Relaxed surfaces of LiPKRb (P-3m1)

Miller indices refer to the conventional cell with roughly a = 4.9 Å, c = 11.2 Å. A slab's termination, or an adsorbate's site, needn't be the most stable one. Unless it was free, the lattice is the bulk crystal's, which may come from another functional.

A (0001) slab (2 K, 2 Li, 2 P and 2 Rb atoms), relaxed in r2SCAN+rVV10:
8
Lattice="4.8576 0 0 -2.4288 4.2068 0 0 0 24.9393" pbc="T T F"
Rb 0 2.805 7.879
Li 0 0 9.834
P 2.429 1.402 9.839
K 0 2.805 11.516
K 2.429 1.402 13.424
Li 0 0 15.106
P 0 2.805 15.1
Rb 2.429 1.402 17.06

A (0001) slab (2 K, 2 Li, 2 P and 2 Rb atoms), relaxed in r2SCAN+rVV10 with the first 2 atoms held:
8
Lattice="4.8576 0 0 -2.4288 4.2068 0 0 0 25.2766" pbc="T T F"
Rb 2.429 1.402 11.521
Rb 0 2.805 13.755
K 2.429 1.402 7.899
Li 0 0 9.614
P 0 2.805 9.644
P 2.429 1.402 15.633
Li 0 0 15.663
K 0 2.805 17.378

A (0001) slab (4 K, 4 Li, 4 P and 4 Rb atoms), relaxed in r2SCAN+rVV10 with the first 10 atoms held:
16
Lattice="4.8576 0 0 -2.4288 4.2068 0 0 0 36.2124" pbc="T T F"
K 0 2.805 11.521
K 2.429 1.402 13.418
Li 0 0 15.09
P 0 2.805 15.108
Rb 2.429 1.402 16.989
Rb 0 2.805 19.223
Li 0 0 21.122
P 2.429 1.402 21.105
K 0 2.805 22.795
K 2.429 1.402 24.691
Rb 0 2.805 7.879
Li 0 0 9.834
P 2.429 1.402 9.839
Li 0 0 26.379
P 0 2.805 26.373
Rb 2.429 1.402 28.333
